Relaxed structures from a DFT study of HBr adsorbed on Mo(110)

They can include metastable forms and reference structures, such as a clean host or a free molecule. Learned potentials proposed many of the starting structures, and made any amorphous part.

A slab (BrHMo64), relaxed in rev-vdW-DF2 with the first 32 atoms held:
66
Lattice="10.9074 0 0 -3.6358 10.2836 0 0 0 25" pbc="T T F"
Mo 0 0 6
Mo 2.727 0 6
Mo 5.454 0 6
Mo 8.181 0 6
Mo -0.909 2.571 6
Mo 1.818 2.571 6
Mo 4.545 2.571 6
Mo 7.272 2.571 6
Mo -1.818 5.142 6
Mo 0.909 5.142 6
Mo 3.636 5.142 6
Mo 6.363 5.142 6
Mo -2.727 7.713 6
Mo 0 7.713 6
Mo 2.727 7.713 6
Mo 5.454 7.713 6
Mo 0.909 1.285 8.226
Mo 3.636 1.285 8.226
Mo 6.363 1.285 8.226
Mo 9.089 1.285 8.226
Mo 0 3.856 8.226
Mo 2.727 3.856 8.226
Mo 5.454 3.856 8.226
Mo 8.181 3.856 8.226
Mo -0.909 6.427 8.226
Mo 1.818 6.427 8.226
Mo 4.545 6.427 8.226
Mo 7.272 6.427 8.226
Mo -1.818 8.998 8.226
Mo 0.909 8.998 8.226
Mo 3.636 8.998 8.226
Mo 6.363 8.998 8.226
Mo 2.72 0.004 10.463
Mo 5.453 0.001 10.462
Mo 8.18 0 10.467
Mo -0.902 2.573 10.475
Mo 1.813 2.571 10.475
Mo 4.547 2.569 10.454
Mo 7.267 2.574 10.453
Mo -1.812 5.139 10.462
Mo 3.639 5.144 10.459
Mo 6.364 5.142 10.46
Mo 0.91 5.15 10.461
Mo -2.725 7.712 10.461
Mo -0.002 7.713 10.462
Mo 2.727 7.711 10.466
Mo 5.454 7.715 10.465
Mo 7.272 10.274 10.457
Mo 0.959 1.26 12.643
Mo 3.655 1.293 12.609
Mo 6.343 1.289 12.606
Mo 9.051 1.269 12.562
Mo 8.161 3.849 12.606
Mo -0.053 3.883 12.642
Mo 2.766 3.874 12.568
Mo 5.468 3.855 12.605
Mo -0.904 6.419 12.603
Mo 1.816 6.439 12.606
Mo 4.544 6.433 12.602
Mo 7.271 6.428 12.597
Mo -1.827 9.009 12.603
Mo 0.909 8.998 12.598
Mo 3.636 8.989 12.606
Mo 6.365 8.988 12.603
Br 0.617 2.602 14.984
H -0.694 2.187 15.608

A slab (BrHMo64), relaxed in rev-vdW-DF2 with the first 32 atoms held:
66
Lattice="10.9074 0 0 -3.6358 10.2836 0 0 0 25" pbc="T T F"
Mo 0 0 6
Mo 2.727 0 6
Mo 5.454 0 6
Mo 8.181 0 6
Mo -0.909 2.571 6
Mo 1.818 2.571 6
Mo 4.545 2.571 6
Mo 7.272 2.571 6
Mo -1.818 5.142 6
Mo 0.909 5.142 6
Mo 3.636 5.142 6
Mo 6.363 5.142 6
Mo -2.727 7.713 6
Mo 0 7.713 6
Mo 2.727 7.713 6
Mo 5.454 7.713 6
Mo 0.909 1.285 8.226
Mo 3.636 1.285 8.226
Mo 6.363 1.285 8.226
Mo 9.089 1.285 8.226
Mo 0 3.856 8.226
Mo 2.727 3.856 8.226
Mo 5.454 3.856 8.226
Mo 8.181 3.856 8.226
Mo -0.909 6.427 8.226
Mo 1.818 6.427 8.226
Mo 4.545 6.427 8.226
Mo 7.272 6.427 8.226
Mo -1.818 8.998 8.226
Mo 0.909 8.998 8.226
Mo 3.636 8.998 8.226
Mo 6.363 8.998 8.226
Mo 2.725 0.004 10.475
Mo 5.448 0.005 10.463
Mo 8.179 0.001 10.462
Mo -0.905 2.566 10.462
Mo 1.819 2.563 10.475
Mo 4.554 2.573 10.457
Mo 7.273 2.569 10.461
Mo -1.818 5.14 10.46
Mo 0.905 5.145 10.453
Mo 3.635 5.142 10.467
Mo 6.361 5.14 10.465
Mo 0.003 7.711 10.454
Mo 2.726 7.713 10.462
Mo 5.455 7.713 10.466
Mo 8.18 7.709 10.459
Mo 7.264 10.28 10.461
Mo 3.677 1.246 12.643
Mo 0.866 1.327 12.642
Mo 6.349 1.29 12.603
Mo 9.1 1.283 12.603
Mo 0.001 3.878 12.607
Mo 2.73 3.897 12.562
Mo 5.464 3.857 12.604
Mo 8.18 3.856 12.597
Mo -0.902 6.414 12.605
Mo 1.808 6.444 12.606
Mo 4.553 6.43 12.606
Mo 7.266 6.426 12.602
Mo -1.822 8.954 12.568
Mo 0.908 8.977 12.609
Mo 3.636 8.998 12.598
Mo 6.351 8.996 12.606
Br 2.296 1.121 14.984
H 2.247 2.494 15.608

A slab (BrHMo64), relaxed in rev-vdW-DF2 with the first 32 atoms held:
66
Lattice="10.9074 0 0 -3.6358 10.2836 0 0 0 25" pbc="T T F"
Mo 0 0 6
Mo 2.727 0 6
Mo 5.454 0 6
Mo 8.181 0 6
Mo -0.909 2.571 6
Mo 1.818 2.571 6
Mo 4.545 2.571 6
Mo 7.272 2.571 6
Mo -1.818 5.142 6
Mo 0.909 5.142 6
Mo 3.636 5.142 6
Mo 6.363 5.142 6
Mo -2.727 7.713 6
Mo 0 7.713 6
Mo 2.727 7.713 6
Mo 5.454 7.713 6
Mo 0.909 1.285 8.226
Mo 3.636 1.285 8.226
Mo 6.363 1.285 8.226
Mo 9.089 1.285 8.226
Mo 0 3.856 8.226
Mo 2.727 3.856 8.226
Mo 5.454 3.856 8.226
Mo 8.181 3.856 8.226
Mo -0.909 6.427 8.226
Mo 1.818 6.427 8.226
Mo 4.545 6.427 8.226
Mo 7.272 6.427 8.226
Mo -1.818 8.998 8.226
Mo 0.909 8.998 8.226
Mo 3.636 8.998 8.226
Mo 6.363 8.998 8.226
Mo 0.005 0 10.475
Mo 8.178 0.002 10.454
Mo -0.902 2.567 10.463
Mo 1.817 2.581 10.457
Mo 4.546 2.571 10.467
Mo 7.273 2.57 10.462
Mo -1.816 5.141 10.462
Mo 0.907 5.143 10.461
Mo 3.635 5.14 10.465
Mo 6.363 5.144 10.466
Mo -0.006 7.715 10.462
Mo 2.726 7.713 10.46
Mo 5.451 7.711 10.459
Mo 8.179 7.704 10.461
Mo -0.916 10.282 10.475
Mo 1.822 10.281 10.453
Mo 0.858 1.311 12.643
Mo 3.674 1.302 12.562
Mo 6.382 1.282 12.606
Mo 9.071 1.278 12.609
Mo 0.009 3.845 12.603
Mo 2.725 3.866 12.603
Mo 5.454 3.866 12.606
Mo 8.18 3.857 12.598
Mo -0.914 6.436 12.603
Mo 1.819 6.427 12.597
Mo 4.546 6.422 12.602
Mo 7.274 6.416 12.605
Mo -1.764 8.972 12.641
Mo 0.929 9.006 12.607
Mo 3.622 9 12.605
Mo 6.323 8.98 12.568
Br -2.43 10.254 14.983
H 2.52 0.388 15.598

A slab (BrHMo64), relaxed in rev-vdW-DF2 with the first 32 atoms held:
66
Lattice="10.9074 0 0 -3.6358 10.2836 0 0 0 25" pbc="T T F"
Mo 0 0 6
Mo 2.727 0 6
Mo 5.454 0 6
Mo 8.181 0 6
Mo -0.909 2.571 6
Mo 1.818 2.571 6
Mo 4.545 2.571 6
Mo 7.272 2.571 6
Mo -1.818 5.142 6
Mo 0.909 5.142 6
Mo 3.636 5.142 6
Mo 6.363 5.142 6
Mo -2.727 7.713 6
Mo 0 7.713 6
Mo 2.727 7.713 6
Mo 5.454 7.713 6
Mo 0.909 1.285 8.226
Mo 3.636 1.285 8.226
Mo 6.363 1.285 8.226
Mo 9.089 1.285 8.226
Mo 0 3.856 8.226
Mo 2.727 3.856 8.226
Mo 5.454 3.856 8.226
Mo 8.181 3.856 8.226
Mo -0.909 6.427 8.226
Mo 1.818 6.427 8.226
Mo 4.545 6.427 8.226
Mo 7.272 6.427 8.226
Mo -1.818 8.998 8.226
Mo 0.909 8.998 8.226
Mo 3.636 8.998 8.226
Mo 6.363 8.998 8.226
Mo 2.717 0.007 10.468
Mo 5.452 0 10.46
Mo 8.179 0.001 10.463
Mo -0.899 2.564 10.468
Mo 1.819 2.572 10.462
Mo 4.546 2.57 10.465
Mo 7.273 2.571 10.46
Mo -1.818 5.141 10.46
Mo 0.907 5.143 10.465
Mo 3.634 5.14 10.463
Mo 6.362 5.142 10.463
Mo -2.726 7.711 10.463
Mo 0 7.714 10.46
Mo 2.727 7.712 10.463
Mo 5.455 7.715 10.465
Mo 7.27 10.281 10.457
Mo 3.653 1.29 12.587
Mo 6.363 1.286 12.603
Mo 9.075 1.277 12.584
Mo -0.001 3.874 12.587
Mo 2.739 3.874 12.593
Mo 5.459 3.858 12.601
Mo 8.18 3.856 12.6
Mo -0.909 6.428 12.603
Mo 1.818 6.433 12.601
Mo 4.545 6.428 12.605
Mo 7.272 6.423 12.601
Mo -1.821 8.982 12.584
Mo 0.909 8.997 12.6
Mo 3.631 8.997 12.601
Mo 6.354 8.986 12.594
Mo 0.909 1.285 12.672
Br 1.082 1.537 15.387
H 0.304 0.437 15.963

A slab (BrHMo64), relaxed in rev-vdW-DF2 with the first 32 atoms held:
66
Lattice="10.9074 0 0 -3.6358 10.2836 0 0 0 25" pbc="T T F"
Mo 0 0 6
Mo 2.727 0 6
Mo 5.454 0 6
Mo 8.181 0 6
Mo -0.909 2.571 6
Mo 1.818 2.571 6
Mo 4.545 2.571 6
Mo 7.272 2.571 6
Mo -1.818 5.142 6
Mo 0.909 5.142 6
Mo 3.636 5.142 6
Mo 6.363 5.142 6
Mo -2.727 7.713 6
Mo 0 7.713 6
Mo 2.727 7.713 6
Mo 5.454 7.713 6
Mo 0.909 1.285 8.226
Mo 3.636 1.285 8.226
Mo 6.363 1.285 8.226
Mo 9.089 1.285 8.226
Mo 0 3.856 8.226
Mo 2.727 3.856 8.226
Mo 5.454 3.856 8.226
Mo 8.181 3.856 8.226
Mo -0.909 6.427 8.226
Mo 1.818 6.427 8.226
Mo 4.545 6.427 8.226
Mo 7.272 6.427 8.226
Mo -1.818 8.998 8.226
Mo 0.909 8.998 8.226
Mo 3.636 8.998 8.226
Mo 6.363 8.998 8.226
Mo 0.008 0.004 10.461
Mo -0.908 2.574 10.459
Mo 1.816 2.57 10.466
Mo 4.546 2.57 10.462
Mo 7.269 2.573 10.454
Mo -1.818 5.143 10.46
Mo 0.911 5.143 10.464
Mo 3.636 5.141 10.466
Mo 6.367 5.139 10.453
Mo -0.002 7.714 10.461
Mo 2.718 7.71 10.457
Mo 5.453 7.72 10.475
Mo 8.176 7.718 10.462
Mo -0.908 10.282 10.462
Mo 1.823 10.279 10.463
Mo 4.546 10.279 10.475
Mo 0.92 1.287 12.606
Mo 3.636 1.285 12.598
Mo 6.364 1.306 12.608
Mo 9.095 1.328 12.568
Mo 5.462 3.84 12.607
Mo 0.005 3.858 12.602
Mo 2.718 3.853 12.606
Mo 8.174 3.869 12.605
Mo -0.908 6.427 12.597
Mo 1.809 6.426 12.603
Mo 4.543 6.385 12.562
Mo 7.272 6.405 12.606
Mo -1.827 9 12.603
Mo 0.922 8.994 12.604
Mo 3.594 9.039 12.643
Mo 6.405 8.958 12.641
Br 4.979 9.165 14.987
H 5.025 7.795 15.614
